Relaxed structures from a DFT study of these cases:
- the reaction C3H9OSi* + H2O → C3H10OSi + OH* at a full inhibitor layer of (dimethylamino)trimethylsilane (bound by SiMe3(NMe2) + H* → SiC3H9* + C2H7N; 2.7 per nm²) on amorphous WO3 with 4.1 OH per nm² (a model of tungsten's native oxide)
- the reaction C3H9Si* + H2O → C3H10OSi + H* at a full inhibitor layer of (dimethylamino)trimethylsilane (bound by SiMe3(NMe2) + H* → SiC3H9* + C2H7N; 2.7 per nm²) on amorphous WO3 with 4.1 OH per nm² (a model of tungsten's native oxide)
- H2O adsorbed on a full inhibitor layer of (dimethylamino)trimethylsilane (bound by SiMe3(NMe2) + H* → SiC3H9* + C2H7N; 2.7 per nm²) on amorphous WO3 with 4.1 OH per nm² (a model of tungsten's native oxide)

They can include metastable forms and reference structures, such as a clean host or a free molecule. Learned potentials proposed many of the starting structures, and made any amorphous part.

A slab (C12H40O76Si4W24), relaxed in r2SCAN+rVV10 with the first 41 atoms held:
156
Lattice="13 0 0 -6.5 11.2583 0 0 0 30" pbc="T T F"
O 9.265 6.312 6
O 4.03 7.802 6.834
O 5.083 1.396 6.901
O 6.802 7.093 6.995
W 8.525 6.497 7.505
O 9.619 2.319 7.848
W 5.19 7.299 7.954
O -4.59 11.031 8.09
O 8.461 4.839 8.161
O -3.351 7.589 8.39
W 5.209 1.922 8.495
O -0.436 8.037 8.541
O 4.078 3.421 8.591
O 6.772 2.964 8.651
O 0 2.267 8.779
O 4.562 5.848 8.786
O 1.914 5.646 9.039
W 8.707 3.062 9.056
O 5.324 8.605 9.173
O 6.236 0.538 9.312
O -2.498 9.727 9.434
O 3.776 1.086 9.534
O 7.17 6.813 9.628
W -1.751 8.041 9.59
W 3.143 4.679 9.686
W -3.952 10.958 9.659
O -5.116 9.355 10.006
O -2.032 6.262 10.066
O 8.383 1.628 10.191
O 9.856 3.882 10.182
O 2.038 3.284 10.321
W 0.402 2.379 10.408
O 1.269 0.734 10.642
W 6.707 8.163 10.662
O -0.513 4.042 10.75
W 7.045 0.512 11.014
O 11.819 1.503 11.228
O 2.555 7.682 11.188
O 1.342 10.29 11.179
O 3.686 5.254 11.291
O -0.996 8.367 11.286
O 5.71 9.84 11.389
W -1.946 4.919 11.464
O 5.273 7.295 11.622
O 5.379 0.15 11.754
O -3.503 10.385 11.793
O 9.207 5.709 11.975
W 11.585 0.001 12.218
O 7.728 7.906 12.208
O -1.015 6.093 12.45
W 3.578 7.051 12.375
O 7.24 1.668 12.497
O 3.234 1.666 12.628
O 3.427 11.027 12.659
O 10.609 3.75 12.806
W 3.897 0.136 12.949
O 0.585 2.818 12.879
W -0.767 8.135 13.187
W 8.736 6.774 13.327
O -2.732 7.696 13.287
O 1.001 8.76 13.279
O 2.289 6.041 13.419
O 3.605 8.478 13.556
O -1.391 9.665 13.738
O 12.478 0.12 13.755
O 4.55 5.859 14.036
O 7.173 5.917 13.978
O 5.32 0.945 14.225
W 6.81 1.929 14.33
O 6.097 3.523 14.276
O 7.948 0.038 14.429
O 8.647 2.845 14.379
W 2.272 9.724 14.357
W 0.727 3.199 14.572
O 2.625 3.404 14.642
O 9.63 5.475 14.553
O -3.66 10.883 14.555
W 10.127 3.748 14.786
O -0.523 7.205 14.779
O -0.987 3.93 14.855
H -0.071 6.339 14.929
O -4.642 8.075 14.92
W 2.929 5.253 15.038
O 10.812 1.764 15.179
O 3.998 10.416 15.338
O 1.041 4.972 15.386
W 5.97 5.503 15.36
O 0.418 1.728 15.557
W -4.561 9.712 15.613
W 11.772 0.368 15.668
O 1.79 9.039 15.829
O 6.762 10.3 15.931
O 4.382 4.632 16.077
O 7.018 1.863 16.213
O 5.973 6.978 16.215
O 2.734 6.609 16.252
H -0.497 10.162 16.418
H 7.16 3.603 16.562
O 9.932 3.855 16.615
O 7.069 4.581 16.588
H 4.658 0.016 16.683
H -2.384 6.873 16.796
O -3.79 9.6 17.129
C -0.942 10.854 17.136
H 0.008 7.167 17.304
H -0.224 4.773 17.431
H 8.969 6.648 17.395
O 11.771 0.522 17.498
Si 6.716 0.962 17.597
C -2.975 6.505 17.638
H 2.234 10.81 17.575
H 3.717 9.016 17.671
H 1.954 0.75 17.884
Si 2.416 6.93 17.884
Si -2.634 4.719 17.997
H -1.257 10.278 18.009
C 0.661 7.51 18.107
H 0.622 8.599 18.106
C 8.356 0.347 18.219
H 9.096 1.15 18.232
H -0.708 3.24 18.156
C -0.832 4.323 18.218
H 6.455 9.202 18.217
H 5.011 2.588 18.318
H 6.68 5.537 18.292
H 1.195 2.271 18.377
H 2.153 4.501 18.36
C 3.657 8.203 18.397
H -2.745 7.13 18.505
H 4.635 7.729 18.47
C 1.331 1.224 18.645
H 3.791 5.066 18.742
C 5.904 2.152 18.777
C 2.732 5.327 18.781
Si 12.729 0.312 18.891
H 6.751 6.925 18.898
H 6.562 2.973 19.07
O 6.545 6.013 19.124
H 0.257 7.147 19.056
H -0.447 4.655 19.184
C 6.559 9.755 19.151
H 1.772 11.203 19.233
C 9.376 4.084 19.432
H 8.352 4.461 19.416
H 3.401 8.626 19.372
H 9.356 2.993 19.468
H -5.415 9.623 19.505
H 1.892 1.19 19.584
H 5.593 1.638 19.69
H 2.448 5.424 19.833
H 5.876 9.32 19.88
H 11.575 2.1 20.178
H 10.747 0.546 20.336
C 11.727 1.025 20.282
H 9.828 4.435 20.364
H 12.237 0.848 21.232

A slab (C12H40O76Si4W24), relaxed in r2SCAN+rVV10 with the first 41 atoms held:
156
Lattice="13 0 0 -6.5 11.2583 0 0 0 30" pbc="T T F"
O 9.265 6.312 6
O 4.03 7.802 6.834
O 5.083 1.396 6.901
O 6.802 7.093 6.995
W 8.525 6.497 7.505
O 9.619 2.319 7.848
W 5.19 7.299 7.954
O -4.59 11.031 8.09
O 8.461 4.839 8.161
O -3.351 7.589 8.39
W 5.209 1.922 8.495
O -0.436 8.037 8.541
O 4.078 3.421 8.591
O 6.772 2.964 8.651
O 0 2.267 8.779
O 4.562 5.848 8.786
O 1.914 5.646 9.039
W 8.707 3.062 9.056
O 5.324 8.605 9.173
O 6.236 0.538 9.312
O -2.498 9.727 9.434
O 3.776 1.086 9.534
O 7.17 6.813 9.628
W -1.751 8.041 9.59
W 3.143 4.679 9.686
W -3.952 10.958 9.659
O -5.116 9.355 10.006
O -2.032 6.262 10.066
O 8.383 1.628 10.191
O 9.856 3.882 10.182
O 2.038 3.284 10.321
W 0.402 2.379 10.408
O 1.269 0.734 10.642
W 6.707 8.163 10.662
O -0.513 4.042 10.75
W 7.045 0.512 11.014
O 11.819 1.503 11.228
O 2.555 7.682 11.188
O 1.342 10.29 11.179
O 3.686 5.254 11.291
O -0.996 8.367 11.286
O 5.71 9.84 11.389
W -1.946 4.919 11.464
O 5.273 7.295 11.622
O 5.379 0.15 11.753
O -3.503 10.385 11.793
O 9.207 5.709 11.975
W 11.585 0.001 12.218
O 7.728 7.906 12.208
O -1.015 6.093 12.45
W 3.578 7.052 12.375
O 7.24 1.669 12.497
O 3.233 1.666 12.627
O 3.427 11.028 12.66
O 10.609 3.749 12.805
W 3.897 0.136 12.948
O 0.586 2.819 12.879
W -0.767 8.134 13.187
W 8.735 6.774 13.327
O -2.732 7.696 13.287
O 1.002 8.759 13.279
O 2.29 6.041 13.419
O 3.606 8.479 13.555
O -1.391 9.665 13.737
O 12.479 0.119 13.755
O 4.551 5.861 14.039
O 7.173 5.917 13.98
O 5.319 0.945 14.223
W 6.809 1.929 14.329
O 6.096 3.523 14.275
O 7.947 0.037 14.43
O 8.647 2.844 14.38
W 2.272 9.723 14.357
W 0.728 3.2 14.571
O 2.626 3.405 14.641
O 9.63 5.475 14.554
O -3.661 10.884 14.554
W 10.127 3.748 14.784
O -0.523 7.205 14.779
O -0.986 3.931 14.854
H -0.072 6.339 14.929
O -4.643 8.076 14.919
W 2.93 5.253 15.039
O 10.813 1.764 15.175
O 3.997 10.417 15.339
O 1.042 4.973 15.387
W 5.97 5.502 15.362
O 0.419 1.728 15.555
W -4.563 9.712 15.612
W 11.772 0.368 15.667
O 1.791 9.038 15.829
O 6.76 10.299 15.932
O 4.381 4.632 16.078
O 7.016 1.861 16.212
O 5.976 6.975 16.221
O 2.734 6.609 16.254
H -0.491 10.149 16.41
H 7.157 3.597 16.56
O 9.933 3.854 16.615
O 7.067 4.576 16.587
H 4.664 0.005 16.669
H -2.387 6.88 16.805
O -3.792 9.6 17.128
C -0.938 10.843 17.126
H 0.006 7.18 17.297
H -0.229 4.796 17.433
H 8.958 6.638 17.374
O 11.772 0.53 17.496
Si 6.718 0.951 17.592
C -2.99 6.505 17.636
H 2.244 10.812 17.551
H 3.706 9.02 17.702
H 1.969 0.729 17.891
Si 2.41 6.925 17.885
Si -2.639 4.721 17.996
H -1.257 10.268 17.998
H -0.701 3.255 18.147
C 0.658 7.514 18.105
H 0.627 8.603 18.109
C 8.362 0.338 18.207
H 9.096 1.146 18.23
C -0.834 4.337 18.215
H 6.523 9.219 18.235
H 1.206 2.265 18.324
H 5.018 2.578 18.322
H 6.671 5.498 18.296
H 2.135 4.497 18.362
C 3.653 8.192 18.41
H -2.781 7.131 18.507
H 4.632 7.719 18.467
C 1.339 1.228 18.629
H 3.778 5.054 18.736
C 5.905 2.13 18.781
C 2.72 5.32 18.78
Si 12.732 0.329 18.89
H 6.7 6.899 18.87
H 0.248 7.149 19.05
H 6.566 2.942 19.091
O 6.53 5.986 19.12
H -0.453 4.665 19.185
C 6.548 9.775 19.173
H 1.78 11.179 19.214
C 9.374 4.081 19.43
H 8.35 4.456 19.416
H 3.401 8.593 19.396
H 9.357 2.99 19.464
H 1.89 1.226 19.575
H -5.457 9.65 19.608
H 5.583 1.606 19.685
H 2.442 5.419 19.833
H 5.813 9.336 19.848
H 11.605 2.138 20.171
H 10.751 0.598 20.331
C 11.739 1.061 20.277
H 9.828 4.43 20.363
H 12.245 0.878 21.228

A slab (C12H38O75Si4W24), relaxed in r2SCAN+rVV10 with the first 41 atoms held:
153
Lattice="13 0 0 -6.5 11.2583 0 0 0 30" pbc="T T F"
O 9.265 6.312 6
O 4.03 7.802 6.834
O 5.083 1.396 6.901
O 6.802 7.093 6.995
W 8.525 6.497 7.505
O 9.619 2.319 7.848
W 5.19 7.299 7.954
O -4.59 11.031 8.09
O 8.461 4.839 8.161
O -3.351 7.589 8.39
W 5.209 1.922 8.495
O -0.436 8.037 8.541
O 4.078 3.421 8.591
O 6.772 2.964 8.651
O 0 2.267 8.779
O 4.562 5.848 8.786
O 1.914 5.646 9.039
W 8.707 3.062 9.056
O 5.324 8.605 9.173
O 6.236 0.538 9.312
O -2.498 9.727 9.434
O 3.776 1.086 9.534
O 7.17 6.813 9.628
W -1.751 8.041 9.59
W 3.143 4.679 9.686
W -3.952 10.958 9.659
O -5.116 9.355 10.006
O -2.032 6.262 10.066
O 8.383 1.628 10.191
O 9.856 3.882 10.182
O 2.038 3.284 10.321
W 0.402 2.379 10.408
O 1.269 0.734 10.642
W 6.707 8.163 10.662
O -0.513 4.042 10.75
W 7.045 0.512 11.014
O 11.819 1.503 11.228
O 2.555 7.682 11.188
O 1.342 10.29 11.179
O 3.686 5.254 11.291
O -0.996 8.367 11.286
O 5.71 9.841 11.388
W -1.947 4.921 11.461
O 5.273 7.295 11.623
O 5.379 0.15 11.752
O -3.502 10.386 11.791
O 9.205 5.712 11.977
W 11.588 0.001 12.22
O 7.729 7.909 12.206
W 3.578 7.051 12.375
O 7.24 1.672 12.493
O -1.018 6.092 12.45
O 3.236 1.672 12.615
O 3.43 11.027 12.663
O 10.606 3.746 12.801
W 3.895 0.142 12.945
O 0.591 2.825 12.877
W -0.775 8.135 13.19
W 8.729 6.775 13.331
O -2.733 7.695 13.295
O 0.997 8.76 13.281
O 2.297 6.037 13.422
O 3.606 8.48 13.555
O -1.396 9.667 13.737
O 12.484 0.116 13.757
O 7.172 5.932 13.991
O 4.558 5.861 14.051
O 5.316 0.946 14.22
W 6.805 1.933 14.323
O 6.092 3.524 14.266
O 7.944 0.035 14.424
O 8.643 2.845 14.38
W 2.27 9.722 14.352
O 9.63 5.473 14.549
O -3.672 10.9 14.549
W 0.73 3.209 14.57
O 2.634 3.405 14.642
W 10.13 3.747 14.771
O -0.981 3.942 14.846
O -0.521 7.207 14.782
H -0.062 6.345 14.933
O -4.648 8.096 14.916
W 2.945 5.248 15.041
O 10.816 1.771 15.152
O 3.997 10.425 15.341
O 1.052 4.976 15.392
W 5.982 5.503 15.393
O 0.418 1.738 15.554
W -4.571 9.731 15.611
W 11.769 0.377 15.667
O 1.8 9.039 15.83
O 6.753 10.315 15.95
O 4.392 4.627 16.092
O 7.011 1.858 16.208
O 5.974 6.979 16.241
O 2.748 6.609 16.256
H -0.432 10.112 16.399
H 7.195 3.591 16.531
O 9.944 3.862 16.605
O 7.102 4.568 16.563
H -1.803 11.201 16.622
H -2.381 6.904 16.682
O -3.789 9.627 17.123
C -0.906 10.802 17.099
H 8.96 6.737 17.275
H 0.049 7.24 17.339
O 11.751 0.562 17.494
H -0.271 4.851 17.505
C -2.989 6.574 17.527
Si 6.708 0.939 17.577
H 2.285 10.871 17.576
H 3.768 9.016 17.669
Si 2.457 6.941 17.883
H 1.955 0.763 17.959
Si -2.691 4.798 17.952
H -1.232 10.229 17.97
C 0.719 7.556 18.139
C 8.356 0.376 18.229
H 1.168 2.328 18.199
H 0.705 8.646 18.151
H 9.061 1.209 18.279
H 4.938 2.497 18.28
H -0.759 3.334 18.256
C -0.903 4.415 18.282
H -2.747 7.217 18.378
H 4.713 7.744 18.439
C 3.723 8.196 18.388
H 6.68 9.309 18.384
H 2.06 4.551 18.451
C 1.297 1.332 18.62
H 3.763 4.981 18.652
C 5.84 2.096 18.751
C 2.741 5.336 18.791
Si 12.694 0.432 18.904
H 6.469 2.94 19.042
H 8.162 4.52 19.097
H 0.319 7.19 19.088
H 1.764 11.203 19.23
C 9.193 4.251 19.334
H -0.559 4.783 19.252
C 6.533 9.905 19.284
H 3.474 8.612 19.369
H 9.237 3.175 19.511
H 1.815 1.436 19.578
H 5.54 1.572 19.662
H 2.569 5.476 19.862
H 5.73 9.452 19.863
H -5.544 9.845 19.868
H 11.5 2.262 20.114
H 10.702 0.699 20.325
C 11.672 1.195 20.257
H 9.466 4.755 20.264
H 12.182 1.064 21.216

A slab (C9H30O75Si3W24), relaxed in r2SCAN+rVV10 with the first 41 atoms held:
141
Lattice="13 0 0 -6.5 11.2583 0 0 0 30" pbc="T T F"
O 9.265 6.312 6
O 4.03 7.802 6.834
O 5.083 1.396 6.901
O 6.802 7.093 6.995
W 8.525 6.497 7.505
O 9.619 2.319 7.848
W 5.19 7.299 7.954
O -4.59 11.031 8.09
O 8.461 4.839 8.161
O -3.351 7.589 8.39
W 5.209 1.922 8.495
O -0.436 8.037 8.541
O 4.078 3.421 8.591
O 6.772 2.964 8.651
O 0 2.267 8.779
O 4.562 5.848 8.786
O 1.914 5.646 9.039
W 8.707 3.062 9.056
O 5.324 8.605 9.173
O 6.236 0.538 9.312
O -2.498 9.727 9.434
O 3.776 1.086 9.534
O 7.17 6.813 9.628
W -1.751 8.041 9.59
W 3.143 4.679 9.686
W -3.952 10.958 9.659
O -5.116 9.355 10.006
O -2.032 6.262 10.066
O 8.383 1.628 10.191
O 9.856 3.882 10.182
O 2.038 3.284 10.321
W 0.402 2.379 10.408
O 1.269 0.734 10.642
W 6.707 8.163 10.662
O -0.513 4.042 10.75
W 7.045 0.512 11.014
O 11.819 1.503 11.228
O 2.555 7.682 11.188
O 1.342 10.29 11.179
O 3.686 5.254 11.291
O -0.996 8.367 11.286
O 5.696 9.846 11.329
W -1.944 4.928 11.454
O 5.277 7.298 11.625
O 5.364 0.152 11.734
O -3.509 10.373 11.776
O 9.215 5.718 11.994
O 7.741 7.907 12.202
W 5.122 11.245 12.214
W 3.58 7.042 12.369
O 7.227 1.65 12.51
O -1.02 6.094 12.453
O 3.203 1.664 12.601
O 3.469 10.995 12.661
O 10.608 3.741 12.792
W 3.884 0.141 12.926
O 0.543 2.878 12.911
W -0.773 8.133 13.196
O 1.001 8.743 13.248
W 8.72 6.775 13.345
O -2.736 7.678 13.349
O 2.286 6.042 13.425
O 3.616 8.459 13.558
O -1.397 9.67 13.726
O 6.088 11.236 13.722
O 4.555 5.84 14.021
O 7.142 5.928 13.954
O 5.286 0.947 14.196
W 2.269 9.698 14.331
O 7.947 0.011 14.389
W 6.813 1.874 14.376
O 8.642 2.791 14.42
O 6.134 3.496 14.366
O -3.71 10.886 14.516
W 0.723 3.235 14.602
O 2.624 3.414 14.641
O 9.583 5.425 14.58
W 10.141 3.709 14.738
O 10.902 1.712 14.795
O -0.505 7.231 14.791
O -1.002 3.967 14.947
O 8.285 8.123 14.91
W 2.945 5.26 15.035
H -0.057 6.376 14.996
O 3.989 10.406 15.319
O 1.07 5.007 15.425
W 5.981 5.442 15.356
O 0.445 1.735 15.534
W 11.761 0.37 15.569
W -4.598 9.754 15.62
O 1.773 8.998 15.791
O 4.408 4.601 16.07
O 6.744 10.372 16.056
O 6.928 1.636 16.225
O 5.963 6.895 16.247
O 2.848 6.626 16.253
H 3.839 1.349 16.381
O 7.251 4.585 16.524
O 9.954 3.583 16.622
H -0.703 10.069 16.602
H 9.04 3.385 16.884
O -3.723 9.63 17.078
H 7.576 5.184 17.206
O 11.545 0.808 17.325
C 4.255 1.639 17.349
H 4.165 2.722 17.439
Si 6.023 1.084 17.524
H 0.291 7.736 17.499
C -0.379 10.493 17.556
H 0.638 10.144 17.74
H 4.545 8.528 17.813
H 3.047 9.468 17.838
H -0.55 3.619 17.865
Si 2.623 7.01 17.881
H 1.019 2.792 17.968
H 3.655 1.163 18.131
H 0.37 6.06 18.053
C 0.794 7.058 18.188
C 3.542 8.587 18.244
H -1.035 10.088 18.331
C 0.067 2.956 18.477
H 2.943 4.656 18.623
H 4.468 5.544 18.673
H -5.347 11.114 18.703
Si 12.181 1.353 18.794
C 3.395 5.622 18.861
C 6.81 1.85 19.028
H 6.769 2.941 18.97
H 7.856 1.55 19.116
H 0.578 7.382 19.21
H 3.643 8.708 19.327
C 0.316 0.011 19.388
H 0.274 3.465 19.422
H 10.075 2.389 19.533
H 6.283 10.32 19.483
H 6.298 1.544 19.944
C 10.717 1.59 19.907
H 3.249 5.803 19.929
H 10.124 0.676 19.979
H 0.73 0.266 20.367
H 11.038 1.862 20.915

A slab (C9H30O75Si3W24), relaxed in r2SCAN+rVV10 with the first 41 atoms held:
141
Lattice="13 0 0 -6.5 11.2583 0 0 0 30" pbc="T T F"
O 9.265 6.312 6
O 4.03 7.802 6.834
O 5.082 1.396 6.901
O 6.802 7.093 6.996
W 8.525 6.497 7.505
O 9.619 2.319 7.848
W 5.19 7.299 7.954
O -4.59 11.031 8.09
O 8.461 4.839 8.161
O -3.351 7.589 8.39
W 5.209 1.922 8.495
O -0.436 8.037 8.541
O 4.078 3.421 8.591
O 6.772 2.964 8.651
O 0 2.267 8.779
O 4.562 5.848 8.786
O 1.914 5.646 9.039
W 8.707 3.062 9.056
O 5.324 8.605 9.173
O 6.236 0.538 9.312
O -2.498 9.728 9.434
O 3.776 1.086 9.534
O 7.17 6.813 9.628
W -1.751 8.041 9.59
W 3.144 4.679 9.686
W -3.952 10.958 9.659
O -5.116 9.355 10.006
O -2.032 6.262 10.066
O 8.383 1.628 10.191
O 9.856 3.882 10.182
O 2.038 3.284 10.321
W 0.402 2.379 10.408
O 1.269 0.734 10.642
W 6.707 8.163 10.662
O -0.513 4.042 10.75
W 7.045 0.512 11.014
O 11.819 1.503 11.228
O 2.555 7.682 11.188
O 1.342 10.29 11.179
O 3.686 5.254 11.291
O -0.996 8.367 11.286
O 5.695 9.842 11.36
W -1.946 4.926 11.46
O 5.277 7.293 11.622
O 5.376 0.16 11.748
O -3.5 10.384 11.782
O 9.211 5.724 11.991
O 7.732 7.906 12.206
W 5.102 11.254 12.219
W 3.582 7.053 12.374
O 7.255 1.656 12.505
O -1.019 6.094 12.453
O 3.22 1.673 12.608
O 3.444 11.028 12.672
O 10.593 3.75 12.801
W 3.887 0.146 12.939
O 0.571 2.87 12.903
W -0.767 8.141 13.194
W 8.73 6.784 13.345
O -2.729 7.689 13.331
O 0.999 8.78 13.254
O 2.314 6.042 13.435
O 3.614 8.486 13.542
O 12.542 0.051 13.735
O -1.403 9.671 13.734
O 7.178 5.927 14.007
O 4.578 5.872 14.07
O 5.306 0.939 14.203
O 6.09 3.51 14.244
W 6.805 1.92 14.33
W 2.271 9.725 14.339
O 7.943 0.038 14.455
O 8.622 2.846 14.456
O -3.706 10.91 14.527
W 0.742 3.236 14.594
O 2.641 3.414 14.649
O 9.612 5.454 14.564
W 10.152 3.738 14.771
O -0.491 7.232 14.781
O 10.857 1.762 14.938
O -0.983 3.969 14.904
O -4.693 8.147 14.903
H -0.044 6.375 14.986
W 2.966 5.261 15.056
O 3.996 10.427 15.325
O 1.078 5.004 15.417
W 6.002 5.472 15.402
O 0.431 1.75 15.546
W 11.76 0.391 15.618
W -4.589 9.768 15.629
O 1.805 8.987 15.788
O 6.747 10.383 16.045
O 4.417 4.599 16.087
O 6.852 1.827 16.242
H 3.773 1.475 16.333
O 2.841 6.616 16.28
O 6.007 6.925 16.285
H -0.729 10.183 16.361
H 7.076 3.499 16.521
O 9.97 3.807 16.646
O 7.131 4.485 16.561
H 9.11 4.121 16.977
O -3.721 9.646 17.089
C 4.17 1.658 17.334
C -0.413 10.537 17.346
O 11.568 0.761 17.389
Si 5.945 1.117 17.477
H 4.057 2.722 17.547
H 0.291 7.777 17.511
H 0.612 10.199 17.503
H 4.536 8.509 17.841
Si 2.604 7.003 17.907
H 3.042 9.457 17.871
H 3.57 1.085 18.049
H 1.023 2.713 18.028
H -0.53 3.572 17.959
H 0.329 6.09 18.034
H -1.058 10.058 18.086
C 0.772 7.077 18.193
C 3.534 8.572 18.273
C 0.083 2.891 18.555
H 2.877 4.648 18.649
H 4.423 5.504 18.697
H -5.378 11.035 18.806
Si 12.175 1.302 18.873
C 3.352 5.603 18.886
C 6.703 1.768 19.048
H 7.75 1.468 19.131
H 6.659 2.86 19.085
H 0.55 7.384 19.218
H 3.637 8.689 19.356
H 10.047 2.341 19.527
H 0.317 3.389 19.5
C -6.216 11.205 19.486
H 6.237 10.265 19.581
H 6.175 1.386 19.924
C 10.682 1.556 19.941
H 10.091 0.64 20.015
H 3.212 5.786 19.956
H 0.696 0.199 20.467
H 10.969 1.854 20.952

A slab (C12H40O76Si4W24), relaxed in r2SCAN+rVV10 with the first 41 atoms held:
156
Lattice="13 0 0 -6.5 11.2583 0 0 0 30" pbc="T T F"
O 9.265 6.312 6
O 4.03 7.802 6.834
O 5.083 1.396 6.901
O 6.802 7.093 6.995
W 8.525 6.497 7.505
O 9.619 2.319 7.848
W 5.19 7.299 7.954
O -4.59 11.031 8.09
O 8.461 4.839 8.161
O -3.351 7.589 8.39
W 5.209 1.922 8.495
O -0.436 8.037 8.541
O 4.078 3.421 8.591
O 6.772 2.964 8.651
O 0 2.267 8.779
O 4.562 5.848 8.786
O 1.914 5.646 9.039
W 8.707 3.062 9.056
O 5.324 8.605 9.173
O 6.236 0.538 9.312
O -2.498 9.727 9.434
O 3.776 1.086 9.534
O 7.17 6.813 9.628
W -1.751 8.041 9.59
W 3.143 4.679 9.686
W -3.952 10.958 9.659
O -5.116 9.355 10.006
O -2.032 6.262 10.066
O 8.383 1.628 10.191
O 9.856 3.882 10.182
O 2.038 3.284 10.321
W 0.402 2.379 10.408
O 1.269 0.734 10.642
W 6.707 8.163 10.662
O -0.513 4.042 10.75
W 7.045 0.512 11.014
O 11.819 1.503 11.228
O 2.555 7.682 11.188
O 1.342 10.29 11.179
O 3.686 5.254 11.291
O -0.996 8.367 11.286
O 5.705 9.837 11.392
W -1.948 4.92 11.464
O 5.275 7.289 11.617
O 5.372 0.142 11.74
O -3.514 10.366 11.79
O 9.206 5.716 11.977
W 11.584 0.002 12.221
O 7.727 7.906 12.209
W 3.584 7.055 12.371
O 7.239 1.641 12.511
O -1.015 6.091 12.451
O 3.229 1.656 12.609
O 3.426 11.036 12.67
O 10.598 3.747 12.803
W 3.896 0.126 12.929
O 0.563 2.816 12.876
W -0.76 8.135 13.188
W 8.737 6.778 13.333
O -2.727 7.691 13.293
O 1.006 8.764 13.284
O 2.28 6.07 13.425
O 3.621 8.487 13.543
O -1.392 9.664 13.73
O 12.483 0.125 13.752
O 4.549 5.862 14.04
O 7.171 5.93 13.995
O 5.3 0.935 14.224
W 6.801 1.91 14.346
O 6.096 3.505 14.272
O 8.639 2.823 14.395
W 2.288 9.72 14.36
O 7.943 0.025 14.46
O 9.62 5.465 14.547
W 0.716 3.209 14.565
O 2.619 3.435 14.559
O -3.65 10.908 14.556
W 10.12 3.738 14.782
O -0.991 3.944 14.85
O -0.518 7.209 14.782
H -0.074 6.343 14.942
O -4.632 8.099 14.922
W 2.922 5.26 15.022
O 10.822 1.773 15.181
O 4.012 10.422 15.336
O 1.046 4.969 15.407
W 5.976 5.499 15.376
O 0.428 1.739 15.55
W -4.547 9.735 15.62
W 11.784 0.375 15.676
H 3.682 1.574 15.816
O 1.835 9.007 15.828
O 6.773 10.317 15.936
O 4.374 4.599 16.061
O 6.962 1.837 16.23
O 5.951 6.969 16.233
O 2.756 6.588 16.275
H -0.279 9.993 16.48
H 3.974 2.818 16.616
H 7.142 3.578 16.553
O 9.922 3.867 16.609
O 7.063 4.557 16.571
O 3.667 1.905 16.721
H -2.333 6.885 16.702
H -1.696 11.017 16.794
O -3.769 9.629 17.131
C -0.748 10.669 17.196
H 8.997 6.75 17.268
H 0.024 7.037 17.402
H 2.47 10.944 17.358
O 11.773 0.529 17.499
C -2.96 6.568 17.539
Si 6.814 0.868 17.603
H -0.286 4.679 17.571
Si 2.443 6.805 17.92
H 3.664 8.94 17.91
H 1.848 1.015 18.03
Si -2.72 4.785 17.974
C 8.54 0.371 18.088
H 0.683 8.499 18.108
H -0.98 10.097 18.099
H 9.2 1.237 18.171
H 2.13 4.355 18.241
C 0.706 7.412 18.165
H 6.412 9.179 18.214
C -0.962 4.317 18.349
H -0.893 3.228 18.367
H -2.723 7.21 18.391
H 4.695 7.616 18.458
C 3.69 8.034 18.519
H 3.766 4.848 18.678
C 2.715 5.142 18.722
H 4.988 2.049 18.757
H 1.013 2.362 18.792
Si 12.645 0.287 18.948
C 1.198 1.29 18.863
C 6.058 1.934 18.93
H 6.514 2.926 18.967
H 8.108 4.592 19.103
H 0.327 7.105 19.144
C 6.546 9.737 19.141
H 2.029 11.117 19.055
C 9.125 4.27 19.334
H -0.615 4.699 19.312
H -5.407 9.631 19.436
H 9.117 3.19 19.492
H 3.491 8.314 19.558
H 1.765 1.113 19.783
H 2.415 5.176 19.774
H 6.202 1.47 19.91
H 5.92 9.269 19.901
H 11.242 1.929 20.184
H 10.592 0.29 20.326
C 11.511 0.877 20.298
H 9.421 4.743 20.274
H 12.01 0.765 21.265
